Relaxed structures from a DFT study of these cases:
- (cyclopentadienyl)tris(dimethylamido)hafnium adsorbed on a full inhibitor layer of pivalic acid (bound by tBuCOOH → C5H9O2* + ½ H2; 3.8 per nm²) on bare Ru(0001)
- the reaction HfCp(NMe2)3 → C11H22HfN3* + H* (by C-H scission; HfCp(NMe2)3 = (cyclopentadienyl)tris(dimethylamido)hafnium) at a full inhibitor layer of pivalic acid (bound by tBuCOOH → C5H9O2* + ½ H2; 3.8 per nm²) on bare Ru(0001)
- the reaction [C5H9O2]* + HfCp(NMe2)3 → NMe2* + [C5H9O2]Hf(C5H5)(NMe2)2* (HfCp(NMe2)3 = (cyclopentadienyl)tris(dimethylamido)hafnium) at a full inhibitor layer of pivalic acid (bound by tBuCOOH → C5H9O2* + ½ H2; 3.8 per nm²) on bare Ru(0001)
- the reaction HfCp(NMe2)3 → Hf(C5H5)(NMe2)2* + NMe2* (HfCp(NMe2)3 = (cyclopentadienyl)tris(dimethylamido)hafnium) at a full inhibitor layer of pivalic acid (bound by tBuCOOH → C5H9O2* + ½ H2; 3.8 per nm²) on bare Ru(0001)
- (cyclopentadienyl)tris(dimethylamido)hafnium adsorbed on a full inhibitor layer of pivalic acid (bound by tBuCOOH → C5H9O2* + ½ H2; 3.8 per nm²), less one molecule per cell, on bare Ru(0001)
- the reaction HfCp(NMe2)3 → C11H22HfN3* + H* (by C-H scission; HfCp(NMe2)3 = (cyclopentadienyl)tris(dimethylamido)hafnium) at a full inhibitor layer of pivalic acid (bound by tBuCOOH → C5H9O2* + ½ H2; 3.8 per nm²), less one molecule per cell, on bare Ru(0001)
- the reaction HfCp(NMe2)3 → Hf(C5H5)(NMe2)2* + NMe2* (HfCp(NMe2)3 = (cyclopentadienyl)tris(dimethylamido)hafnium) at a full inhibitor layer of pivalic acid (bound by tBuCOOH → C5H9O2* + ½ H2; 3.8 per nm²), less one molecule per cell, on bare Ru(0001)
- the reaction [C5H9O2]* + HfCp(NMe2)3 → NMe2* + [C5H9O2]Hf(C5H5)(NMe2)2* (HfCp(NMe2)3 = (cyclopentadienyl)tris(dimethylamido)hafnium) at a full inhibitor layer of pivalic acid (bound by tBuCOOH → C5H9O2* + ½ H2; 3.8 per nm²), less one molecule per cell, on bare Ru(0001)

They can include metastable forms and reference structures, such as a clean host or a free molecule. Learned potentials proposed many of the starting structures, and made any amorphous part.

A slab (C25H45O10Ru100), relaxed in r2SCAN+rVV10 with the first 50 atoms held:
180
Lattice="13.485 0 0 -6.7425 11.6784 0 0 0 25" pbc="T T F"
Ru 0 1.557 6
Ru 2.697 1.557 6
Ru 5.394 1.557 6
Ru 8.091 1.557 6
Ru 10.788 1.557 6
Ru -1.349 3.893 6
Ru 1.348 3.893 6
Ru 4.045 3.893 6
Ru 6.742 3.893 6
Ru 9.439 3.893 6
Ru -2.697 6.229 6
Ru 0 6.229 6
Ru 2.697 6.229 6
Ru 5.394 6.229 6
Ru 8.091 6.229 6
Ru -4.046 8.564 6
Ru -1.349 8.564 6
Ru 1.348 8.564 6
Ru 4.045 8.564 6
Ru 6.742 8.564 6
Ru -5.394 10.9 6
Ru -2.697 10.9 6
Ru 0 10.9 6
Ru 2.697 10.9 6
Ru 5.394 10.9 6
Ru 1.348 0.779 8.126
Ru 4.045 0.779 8.126
Ru 6.742 0.779 8.126
Ru 9.439 0.779 8.126
Ru 12.136 0.779 8.126
Ru 0 3.114 8.126
Ru 2.697 3.114 8.126
Ru 5.394 3.114 8.126
Ru 8.091 3.114 8.126
Ru 10.788 3.114 8.126
Ru -1.349 5.45 8.126
Ru 1.348 5.45 8.126
Ru 4.045 5.45 8.126
Ru 6.742 5.45 8.126
Ru 9.439 5.45 8.126
Ru -2.697 7.786 8.126
Ru 0 7.786 8.126
Ru 2.697 7.786 8.126
Ru 5.394 7.786 8.126
Ru 8.091 7.786 8.126
Ru -4.046 10.121 8.126
Ru -1.349 10.121 8.126
Ru 1.348 10.121 8.126
Ru 4.045 10.121 8.126
Ru 6.742 10.121 8.126
Ru 6.745 3.899 10.234
Ru 5.39 6.229 10.235
Ru 2.701 10.903 10.242
Ru -0.006 1.559 10.257
Ru 2.697 1.562 10.254
Ru 5.394 1.562 10.252
Ru 8.094 1.556 10.255
Ru 10.791 1.557 10.268
Ru -1.351 3.893 10.264
Ru 1.352 3.89 10.254
Ru 4.031 3.899 10.255
Ru 9.44 3.887 10.278
Ru -2.697 6.233 10.259
Ru -0.001 6.224 10.256
Ru 2.699 6.231 10.253
Ru 8.089 6.233 10.251
Ru -4.04 8.567 10.27
Ru -1.356 8.563 10.269
Ru 1.349 8.561 10.252
Ru 4.04 8.562 10.251
Ru 6.738 8.568 10.25
Ru -5.392 10.901 10.255
Ru -2.691 10.894 10.263
Ru -0.003 10.892 10.268
Ru 5.401 10.897 10.259
Ru 1.357 0.789 12.32
Ru 4.052 0.812 12.27
Ru 6.733 0.782 12.313
Ru 9.437 0.762 12.272
Ru 12.121 0.763 12.327
Ru 2.703 3.133 12.296
Ru 8.034 3.127 12.31
Ru 10.804 3.103 12.341
Ru 0.035 3.158 12.288
Ru 5.403 3.163 12.29
Ru -1.32 5.437 12.295
Ru 1.358 5.442 12.308
Ru 9.446 5.421 12.28
Ru 4.027 5.469 12.297
Ru 6.719 5.479 12.267
Ru 0.014 7.721 12.279
Ru 2.708 7.762 12.299
Ru 5.368 7.789 12.295
Ru 8.085 7.784 12.313
Ru -1.31 10.094 12.345
Ru 1.364 10.12 12.308
Ru 4.058 10.09 12.281
Ru 6.706 10.095 12.283
Ru -4.044 10.154 12.324
Ru -2.714 7.752 12.357
O 6.651 3.206 14.189
O 1.446 0.615 14.39
O 11.806 0.78 14.425
O 6.449 0.994 14.427
O 10.921 2.836 14.42
O 8.228 7.674 14.377
O -0.976 9.816 14.42
O 1.253 10.073 14.374
O -4.126 10.38 14.405
O -3.021 7.506 14.459
C 6.26 2.162 14.842
C 0.171 9.733 14.945
C 11.198 1.735 14.986
H 9.809 4.806 15.039
H 8.047 5.088 15.013
C -4.174 7.358 14.957
C -4.821 11.273 14.97
H 3.55 2.091 15.104
H 4.102 3.776 15.127
H -0.477 7.218 15.33
H 1.294 7.347 15.254
H 8.813 0.677 15.566
C 8.946 5.124 15.633
H 6.222 10.705 15.603
H 8.767 2.444 15.678
C 4.062 2.849 15.706
H 7.211 9.239 15.709
C 0.416 7.529 15.881
C 5.471 2.392 16.127
C 9.106 1.537 16.176
C 9.147 6.526 16.229
C 6.957 10.173 16.208
H 4.927 0.305 16.29
C 0.323 9.015 16.284
C 10.627 1.555 16.393
H 6.167 4.429 16.418
H 8.82 4.407 16.445
H 7.012 6.91 16.396
H 2.483 9.225 16.383
C -5.263 11.034 16.406
H 4.07 11.07 16.398
H 0.449 1.265 16.532
H 3.465 3.031 16.603
H -2.204 6.286 16.568
H -1.8 9.033 16.617
H -3.935 9.349 16.672
H 10.873 3.682 16.793
H 0.502 6.91 16.778
C 5.376 1.087 16.905
C 11.026 0.242 17.046
C 6.095 3.498 16.978
C 7.898 6.888 17.03
C 1.606 9.433 16.996
C 1.162 0.674 17.105
H 8.607 1.448 17.145
C -3.109 6.526 17.127
H 6.365 0.741 17.212
H 2.069 1.268 17.232
C -0.889 9.227 17.176
H 6.509 9.941 17.177
C -4.225 10.255 17.2
H 1.597 10.499 17.228
H 12.081 0.229 17.3
C 11.056 2.728 17.278
H 7.091 3.224 17.328
H -3.328 10.847 17.372
H -1.364 2.663 17.512
H 7.998 7.854 17.521
H -2.971 7.493 17.609
H -0.926 10.245 17.563
H 4.768 1.233 17.801
H 7.75 6.131 17.805
H 5.464 3.669 17.853
H -3.242 5.777 17.911
H 1.695 8.88 17.934
H 10.455 0.121 17.971
H -0.84 8.543 18.027
H 0.749 0.474 18.097
H 10.502 2.699 18.221
H -4.641 9.979 18.173

A slab (C36H68HfN3O10Ru100), relaxed in r2SCAN+rVV10 with the first 50 atoms held:
218
Lattice="13.485 0 0 -6.7425 11.6784 0 0 0 30" pbc="T T F"
Ru 0 1.557 6
Ru 2.697 1.557 6
Ru 5.394 1.557 6
Ru 8.091 1.557 6
Ru 10.788 1.557 6
Ru -1.349 3.893 6
Ru 1.348 3.893 6
Ru 4.045 3.893 6
Ru 6.742 3.893 6
Ru 9.439 3.893 6
Ru -2.697 6.229 6
Ru 0 6.229 6
Ru 2.697 6.229 6
Ru 5.394 6.229 6
Ru 8.091 6.229 6
Ru -4.046 8.564 6
Ru -1.349 8.564 6
Ru 1.348 8.564 6
Ru 4.045 8.564 6
Ru 6.742 8.564 6
Ru -5.394 10.9 6
Ru -2.697 10.9 6
Ru 0 10.9 6
Ru 2.697 10.9 6
Ru 5.394 10.9 6
Ru 1.348 0.779 8.126
Ru 4.045 0.779 8.126
Ru 6.742 0.779 8.126
Ru 9.439 0.779 8.126
Ru 12.136 0.779 8.126
Ru 0 3.114 8.126
Ru 2.697 3.114 8.126
Ru 5.394 3.114 8.126
Ru 8.091 3.114 8.126
Ru 10.788 3.114 8.126
Ru -1.349 5.45 8.126
Ru 1.348 5.45 8.126
Ru 4.045 5.45 8.126
Ru 6.742 5.45 8.126
Ru 9.439 5.45 8.126
Ru -2.697 7.786 8.126
Ru 0 7.786 8.126
Ru 2.697 7.786 8.126
Ru 5.394 7.786 8.126
Ru 8.091 7.786 8.126
Ru -4.046 10.121 8.126
Ru -1.349 10.121 8.126
Ru 1.348 10.121 8.126
Ru 4.045 10.121 8.126
Ru 6.742 10.121 8.126
Ru -0.007 1.56 10.248
Ru 2.699 1.556 10.242
Ru 8.092 1.554 10.244
Ru 4.031 3.894 10.234
Ru 6.739 3.903 10.246
Ru -2.696 6.232 10.245
Ru -0.008 6.227 10.245
Ru 5.383 6.231 10.24
Ru 2.698 10.903 10.245
Ru 5.398 1.56 10.253
Ru 10.789 1.559 10.262
Ru -1.353 3.893 10.26
Ru 1.358 3.89 10.255
Ru 9.449 3.89 10.26
Ru 2.698 6.224 10.257
Ru 8.085 6.243 10.263
Ru -4.047 8.566 10.281
Ru -1.352 8.568 10.258
Ru 1.343 8.573 10.261
Ru 4.052 8.569 10.25
Ru 6.745 8.561 10.275
Ru -5.395 10.898 10.263
Ru -2.701 10.895 10.261
Ru -0.001 10.904 10.271
Ru 5.401 10.893 10.257
Ru 1.351 0.8 12.308
Ru 4.04 0.816 12.261
Ru 6.722 0.816 12.329
Ru 9.423 0.772 12.27
Ru 12.128 0.764 12.307
Ru 2.699 3.111 12.299
Ru 5.419 3.138 12.285
Ru 8.11 3.141 12.266
Ru 0.03 3.151 12.28
Ru -1.33 5.438 12.288
Ru 1.305 5.447 12.313
Ru 6.774 5.444 12.284
Ru 9.435 5.403 12.267
Ru 0.007 7.726 12.271
Ru -2.691 7.759 12.327
Ru 2.669 7.799 12.28
Ru -1.335 10.109 12.324
Ru 1.336 10.138 12.322
Ru 4.057 10.122 12.277
Ru 6.708 10.097 12.291
Ru -4.06 10.157 12.339
Ru 10.803 3.106 12.357
Ru 4.019 5.518 12.384
Ru 5.36 7.778 12.361
Ru 8.117 7.765 12.358
H 2.704 4.645 13.341
C 4.48 6.616 14.126
O 5.752 3.123 14.333
O 1.429 0.661 14.383
O 11.889 0.768 14.393
O 6.355 0.971 14.418
O -2.82 7.477 14.407
O -1.117 9.895 14.412
O 1.12 10.054 14.385
O -4.212 10.384 14.435
O 10.96 2.808 14.465
O 8.426 7.424 14.453
H 3.02 8.344 14.459
C 3.827 7.699 14.821
C 5.92 2.027 14.948
H 6.015 5.205 14.892
C 11.218 1.673 14.966
C -3.921 7.176 14.952
C 0.014 9.789 14.954
C -4.897 11.301 14.974
H 8.881 0.521 15.051
C 5.418 6.088 15.069
H 9.064 4.532 15.153
H -0.344 7.258 15.237
H 2.255 5.135 15.281
H 1.39 7.568 15.364
H 8.695 2.236 15.466
H 6.211 10.379 15.515
H 3.388 1.892 15.738
H 0.549 5.009 15.715
H -2.087 5.21 15.748
C 9.036 1.269 15.838
H 1.595 3.578 15.785
H 7.692 5.448 15.796
H 7.408 9.105 15.777
H 3.983 3.537 15.939
C 0.442 7.646 15.892
C 1.556 4.658 15.978
C 8.708 5.129 16.001
H 4.051 10.866 16.042
C 4.363 7.843 16.116
C 9.607 6.34 16.244
C 6.986 10.019 16.196
C 10.506 1.32 16.27
C 5.379 6.826 16.259
C 0.142 9.097 16.31
H -1.843 11.628 16.342
H 0.028 1.135 16.364
C 5.46 2.025 16.396
C 4.016 2.533 16.364
H 2.165 9.825 16.44
C -5.399 11.079 16.397
C -2.464 5.859 16.543
H -1.981 8.827 16.502
H 8.423 0.966 16.687
H -1.782 6.69 16.665
H 0.495 7.02 16.786
H 4.227 8.707 16.755
H -3.765 9.734 16.798
C 4.147 11.633 16.812
H 6.522 0.235 16.946
C 5.505 0.621 16.949
H 10.483 3.37 16.939
H 6.251 3.992 16.875
H 8.707 4.498 16.891
C 0.8 0.694 16.992
H 6.134 6.788 17.035
H 1.604 1.423 17.098
C -1.135 9.086 17.135
C 1.32 9.65 17.1
C 6.313 2.968 17.24
H 8.129 7.62 17.215
H 6.518 9.786 17.158
H 5.166 11.62 17.184
C 10.73 2.39 17.331
H 7.357 2.661 17.257
C -4.313 10.522 17.304
H 3.605 2.556 17.376
N 1.9 4.981 17.351
C 9.068 7.117 17.449
H -2.475 5.291 17.477
H -1.333 10.041 17.612
H 1.07 10.59 17.594
H -3.611 11.302 17.595
H 3.479 11.383 17.639
H 11.772 2.403 17.662
Hf 3.499 6.123 17.734
H -3.704 7.864 17.795
H -1.041 8.338 17.927
H 1.63 8.933 17.855
H 0.392 0.498 17.988
H 5.134 0.612 17.978
H -0.061 4.802 18.097
H 10.099 2.187 18.202
H 0.914 3.33 18.222
H -4.764 10.113 18.212
H 5.935 2.956 18.261
C 0.953 4.425 18.294
H 8.894 6.414 18.269
N 4.671 5.069 19.03
H 6.34 6.366 19.004
N 2.802 7.464 19.08
H 4.777 8.216 19.085
H 1.215 4.687 19.322
H 3.204 3.616 19.448
H 0.79 6.955 19.364
H 6.696 4.719 19.519
H 3.54 9.4 19.506
C 5.939 5.518 19.563
C 3.823 8.341 19.615
C 1.579 7.537 19.843
C 4.119 4.03 19.875
H 1.218 8.573 19.925
H 4.826 3.195 19.998
H 5.854 5.83 20.615
H 4.021 8.15 20.68
H 3.889 4.401 20.887
H 1.712 7.161 20.869

A slab (C36H68HfN3O10Ru100), relaxed in r2SCAN+rVV10 with the first 50 atoms held:
218
Lattice="13.485 0 0 -6.7425 11.6784 0 0 0 30" pbc="T T F"
Ru 0 1.557 6
Ru 2.697 1.557 6
Ru 5.394 1.557 6
Ru 8.091 1.557 6
Ru 10.788 1.557 6
Ru -1.349 3.893 6
Ru 1.348 3.893 6
Ru 4.045 3.893 6
Ru 6.742 3.893 6
Ru 9.439 3.893 6
Ru -2.697 6.229 6
Ru 0 6.229 6
Ru 2.697 6.229 6
Ru 5.394 6.229 6
Ru 8.091 6.229 6
Ru -4.046 8.564 6
Ru -1.349 8.564 6
Ru 1.348 8.564 6
Ru 4.045 8.564 6
Ru 6.742 8.564 6
Ru -5.394 10.9 6
Ru -2.697 10.9 6
Ru 0 10.9 6
Ru 2.697 10.9 6
Ru 5.394 10.9 6
Ru 1.348 0.779 8.126
Ru 4.045 0.779 8.126
Ru 6.742 0.779 8.126
Ru 9.439 0.779 8.126
Ru 12.136 0.779 8.126
Ru 0 3.114 8.126
Ru 2.697 3.114 8.126
Ru 5.394 3.114 8.126
Ru 8.091 3.114 8.126
Ru 10.788 3.114 8.126
Ru -1.349 5.45 8.126
Ru 1.348 5.45 8.126
Ru 4.045 5.45 8.126
Ru 6.742 5.45 8.126
Ru 9.439 5.45 8.126
Ru -2.697 7.786 8.126
Ru 0 7.786 8.126
Ru 2.697 7.786 8.126
Ru 5.394 7.786 8.126
Ru 8.091 7.786 8.126
Ru -4.046 10.121 8.126
Ru -1.349 10.121 8.126
Ru 1.348 10.121 8.126
Ru 4.045 10.121 8.126
Ru 6.742 10.121 8.126
Ru -0.01 1.558 10.248
Ru 2.699 1.558 10.245
Ru 4.035 3.891 10.224
Ru -2.696 6.23 10.249
Ru -0.002 6.229 10.245
Ru -1.344 8.564 10.246
Ru -5.401 10.9 10.247
Ru 5.395 1.557 10.265
Ru 8.094 1.554 10.259
Ru 10.79 1.562 10.259
Ru -1.359 3.893 10.252
Ru 1.358 3.894 10.261
Ru 6.74 3.9 10.252
Ru 9.45 3.894 10.263
Ru 2.707 6.225 10.262
Ru 5.387 6.22 10.252
Ru 8.084 6.235 10.26
Ru -4.045 8.563 10.26
Ru 1.35 8.572 10.262
Ru 4.047 8.563 10.255
Ru 6.75 8.566 10.262
Ru -2.698 10.904 10.256
Ru 0.006 10.914 10.268
Ru 2.703 10.898 10.25
Ru 5.405 10.892 10.256
Ru 1.309 0.82 12.271
Ru 4.012 0.783 12.32
Ru 6.745 0.827 12.334
Ru 9.44 0.754 12.264
Ru 12.123 0.755 12.322
Ru 0.017 3.143 12.28
Ru 2.665 3.118 12.296
Ru 8.084 3.113 12.293
Ru 10.81 3.093 12.348
Ru 5.356 3.17 12.275
Ru 1.289 5.427 12.312
Ru 6.749 5.427 12.277
Ru 9.442 5.431 12.284
Ru -1.315 5.451 12.284
Ru 0.002 7.732 12.269
Ru -2.673 7.778 12.3
Ru 2.701 7.813 12.322
Ru 5.419 7.793 12.338
Ru 8.131 7.789 12.337
Ru -4.051 10.148 12.294
Ru -1.318 10.122 12.278
Ru 1.344 10.133 12.338
Ru 4.059 10.124 12.278
Ru 6.732 10.132 12.284
Ru 4.048 5.496 12.443
H 2.695 4.652 13.357
C 4.16 6.749 14.089
O -1.148 10.113 14.313
O 3.717 0.642 14.425
O 11.726 0.686 14.399
O 7.84 3.08 14.359
O -2.767 7.737 14.383
O 8.469 7.693 14.422
O 1.091 10.132 14.439
O -4.075 10.345 14.367
O 6.634 1.198 14.457
O 10.913 2.771 14.462
H 5.091 4.061 14.588
H 2.016 7.277 14.586
C 5.36 7.35 14.647
C 3.065 7.558 14.603
H 6.34 6.892 14.689
H 0.468 0.356 14.803
H 8.78 5.134 14.755
C 6.981 2.327 14.908
H -2.931 5.111 14.901
C -3.874 7.485 14.935
C -0.065 10.043 14.948
C -3.769 11.432 14.93
C 11.255 1.688 15.011
H 1.484 1.807 14.984
H 4.329 2.504 15.025
H 1.947 5.266 15.264
C 4.884 3.356 15.411
C 4.997 8.498 15.425
C 3.601 8.648 15.381
C 1.05 0.952 15.513
C 9.618 5.237 15.451
H -0.341 7.65 15.635
H 3.024 9.506 15.694
H 7.064 4.89 15.801
H 5.696 9.191 15.877
H 8.996 0.868 16.096
C 6.202 2.937 16.076
H 4.268 3.914 16.122
H -5.7 9.918 16.113
C 2.152 0.11 16.173
H 1.943 3.762 16.177
H 9.548 4.419 16.159
C 1.766 4.843 16.249
C 9.635 6.595 16.167
H 0.364 1.34 16.263
H 1.243 8.057 16.322
H -2.311 9.304 16.301
H 9.111 2.597 16.415
H -1.709 6.385 16.397
C 0.172 8.182 16.44
C -0.182 9.675 16.415
C 11.01 1.552 16.519
H 0.705 4.988 16.499
C 6.842 4.199 16.608
H 7.502 6.907 16.556
H 4.147 11.075 16.615
C 9.493 1.625 16.707
H 12.522 0.002 16.849
H 3.314 1.839 16.765
H -2.034 3.661 16.804
C -5.165 10.539 16.831
H -1.886 10.943 16.756
H 5.565 1.027 16.853
C -1.612 9.899 16.885
C -2.581 6.608 17.004
H 1.817 10.269 17.041
C 11.475 0.203 17.057
C 8.454 6.869 17.077
H 0.604 11.543 17.143
C 2.834 0.978 17.219
C 5.967 1.966 17.218
H 7.758 3.999 17.163
H -0.718 2.602 17.305
C 11.68 2.707 17.274
H 6.145 4.694 17.279
N 2.622 5.449 17.253
Hf 3.748 7.113 17.304
H -4.361 9.936 17.259
C 0.777 10.481 17.276
H -0.12 7.738 17.39
H -2.429 7.555 17.517
H 8.609 7.831 17.564
H -5.836 10.824 17.646
H 3.572 0.428 17.802
H 9.248 1.436 17.756
H 6.895 1.777 17.761
H -2.673 5.828 17.765
H 2.069 1.34 17.913
H 5.253 2.399 17.924
H 8.389 6.107 17.856
H -1.702 9.644 17.946
H 11.323 0.186 18.14
H 6.12 8.773 18.205
H 11.317 2.727 18.305
H 0.613 10.24 18.328
H 2.914 3.747 18.482
C 2.474 4.753 18.524
N 5.389 6.806 18.493
N 2.671 8.161 18.672
H 4.14 9.675 18.707
H 1.412 4.638 18.782
C 6.148 7.963 18.94
H 1.044 6.873 19.007
H 5.076 4.812 19.112
H 7.201 7.704 19.084
H 2.95 5.298 19.343
C 3.272 9.335 19.276
H 2.564 10.174 19.302
C 5.598 5.716 19.425
H 6.665 5.463 19.501
C 1.537 7.73 19.461
H 0.792 8.532 19.561
H 5.779 8.354 19.899
H 3.596 9.145 20.309
H 5.254 5.975 20.44
H 1.843 7.453 20.483

A slab (C25H45O10Ru100), relaxed in r2SCAN+rVV10 with the first 50 atoms held:
180
Lattice="13.485 0 0 -6.7425 11.6784 0 0 0 25" pbc="T T F"
Ru 0 1.557 6
Ru 2.697 1.557 6
Ru 5.394 1.557 6
Ru 8.091 1.557 6
Ru 10.788 1.557 6
Ru -1.349 3.893 6
Ru 1.348 3.893 6
Ru 4.045 3.893 6
Ru 6.742 3.893 6
Ru 9.439 3.893 6
Ru -2.697 6.229 6
Ru 0 6.229 6
Ru 2.697 6.229 6
Ru 5.394 6.229 6
Ru 8.091 6.229 6
Ru -4.046 8.564 6
Ru -1.349 8.564 6
Ru 1.348 8.564 6
Ru 4.045 8.564 6
Ru 6.742 8.564 6
Ru -5.394 10.9 6
Ru -2.697 10.9 6
Ru 0 10.9 6
Ru 2.697 10.9 6
Ru 5.394 10.9 6
Ru 1.348 0.779 8.126
Ru 4.045 0.779 8.126
Ru 6.742 0.779 8.126
Ru 9.439 0.779 8.126
Ru 12.136 0.779 8.126
Ru 0 3.114 8.126
Ru 2.697 3.114 8.126
Ru 5.394 3.114 8.126
Ru 8.091 3.114 8.126
Ru 10.788 3.114 8.126
Ru -1.349 5.45 8.126
Ru 1.348 5.45 8.126
Ru 4.045 5.45 8.126
Ru 6.742 5.45 8.126
Ru 9.439 5.45 8.126
Ru -2.697 7.786 8.126
Ru 0 7.786 8.126
Ru 2.697 7.786 8.126
Ru 5.394 7.786 8.126
Ru 8.091 7.786 8.126
Ru -4.046 10.121 8.126
Ru -1.349 10.121 8.126
Ru 1.348 10.121 8.126
Ru 4.045 10.121 8.126
Ru 6.742 10.121 8.126
Ru -0.003 1.56 10.248
Ru 4.035 3.899 10.249
Ru 5.394 6.23 10.246
Ru 8.087 6.228 10.249
Ru 6.738 8.564 10.247
Ru -5.394 10.898 10.24
Ru 2.705 10.902 10.242
Ru 2.705 1.559 10.255
Ru 5.392 1.555 10.259
Ru 8.096 1.559 10.264
Ru 10.791 1.563 10.262
Ru -1.356 3.894 10.26
Ru 1.352 3.893 10.256
Ru 6.745 3.896 10.253
Ru 9.448 3.895 10.27
Ru -2.693 6.235 10.258
Ru -0.001 6.224 10.256
Ru 2.698 6.233 10.252
Ru -4.045 8.561 10.261
Ru -1.351 8.566 10.267
Ru 1.35 8.563 10.253
Ru 4.041 8.56 10.253
Ru -2.687 10.898 10.273
Ru -0.003 10.903 10.271
Ru 5.403 10.893 10.253
Ru 1.32 0.811 12.274
Ru 4.017 0.782 12.337
Ru 6.75 0.822 12.323
Ru 9.445 0.76 12.268
Ru 12.136 0.759 12.306
Ru 0.034 3.147 12.285
Ru 2.677 3.139 12.297
Ru 8.065 3.133 12.315
Ru 5.348 3.169 12.271
Ru -1.324 5.442 12.294
Ru 1.359 5.438 12.307
Ru 9.454 5.432 12.281
Ru 4.035 5.464 12.306
Ru 6.703 5.458 12.284
Ru 0.018 7.724 12.283
Ru -2.708 7.761 12.346
Ru 2.705 7.766 12.301
Ru 5.371 7.785 12.298
Ru 8.086 7.778 12.312
Ru -4.042 10.139 12.295
Ru -1.294 10.102 12.343
Ru 1.369 10.124 12.305
Ru 4.067 10.089 12.279
Ru 6.724 10.113 12.283
Ru 10.809 3.101 12.362
O -4.039 10.313 14.346
O 3.724 0.621 14.435
O 11.846 0.72 14.359
O 6.711 1.157 14.401
O 7.604 3.208 14.372
O -2.989 7.625 14.442
O 8.253 7.707 14.365
O -0.968 9.931 14.422
O 1.269 10.096 14.372
O 10.909 2.754 14.471
H 0.647 0.848 14.814
C 6.93 2.286 14.928
C -3.767 11.403 14.923
C 11.293 1.667 14.992
C -4.136 7.485 14.96
C 0.175 9.824 14.953
H 8.939 4.945 15.133
H 4.318 2.581 15.159
H 5.092 4.179 15.285
H 1.048 7.364 15.293
H 1.806 2.052 15.428
H -0.72 7.407 15.428
H -2.862 5.274 15.575
C 1.231 1.162 15.69
C 4.894 3.239 15.81
H 7.42 10.144 15.816
H 9.021 0.667 15.908
C 9.59 5.334 15.922
C 0.213 7.641 15.944
C 2.155 0.037 16.176
H 9.088 2.411 16.213
H 7.077 6.54 16.169
C 6.225 2.592 16.25
C 9.24 6.783 16.309
C 0.288 9.138 16.313
H 2.46 9.114 16.342
H 4.283 10.934 16.318
H 5.45 0.582 16.426
H 0.521 1.421 16.474
C 9.457 1.445 16.543
C 10.981 1.419 16.466
H 7.206 4.486 16.548
C -5.371 10.476 16.589
H 4.292 3.476 16.691
H -1.807 9.513 16.705
H 9.474 4.687 16.792
H -4.679 9.658 16.784
H 5.804 11.635 16.849
C 11.468 0.049 16.922
C 7.826 6.896 16.874
H 0.279 7.036 16.853
C 6.029 1.291 17.01
H 11.262 3.514 16.971
H -2.222 7.199 16.954
C 1.63 9.42 16.979
H 3.485 1.459 17.119
C 6.933 3.613 17.127
H 7.584 7.931 17.11
H 6.998 0.841 17.228
C -0.859 9.526 17.239
H 1.746 10.481 17.205
C 11.558 2.535 17.342
C -3.233 7.241 17.348
C 2.948 0.551 17.368
H -0.838 2.503 17.379
H -5.925 10.674 17.509
H 9.144 1.266 17.575
H 7.822 3.213 17.61
H -3.43 8.254 17.699
H -0.701 10.52 17.652
H -3.086 11.487 17.739
H 7.754 6.312 17.794
H 6.243 3.931 17.913
H 1.689 8.865 17.919
H 5.526 1.478 17.96
H 4.434 11.573 17.964
H -0.916 8.822 18.072
H 2.245 0.781 18.173
H -3.293 6.573 18.212
H 11.185 2.42 18.363
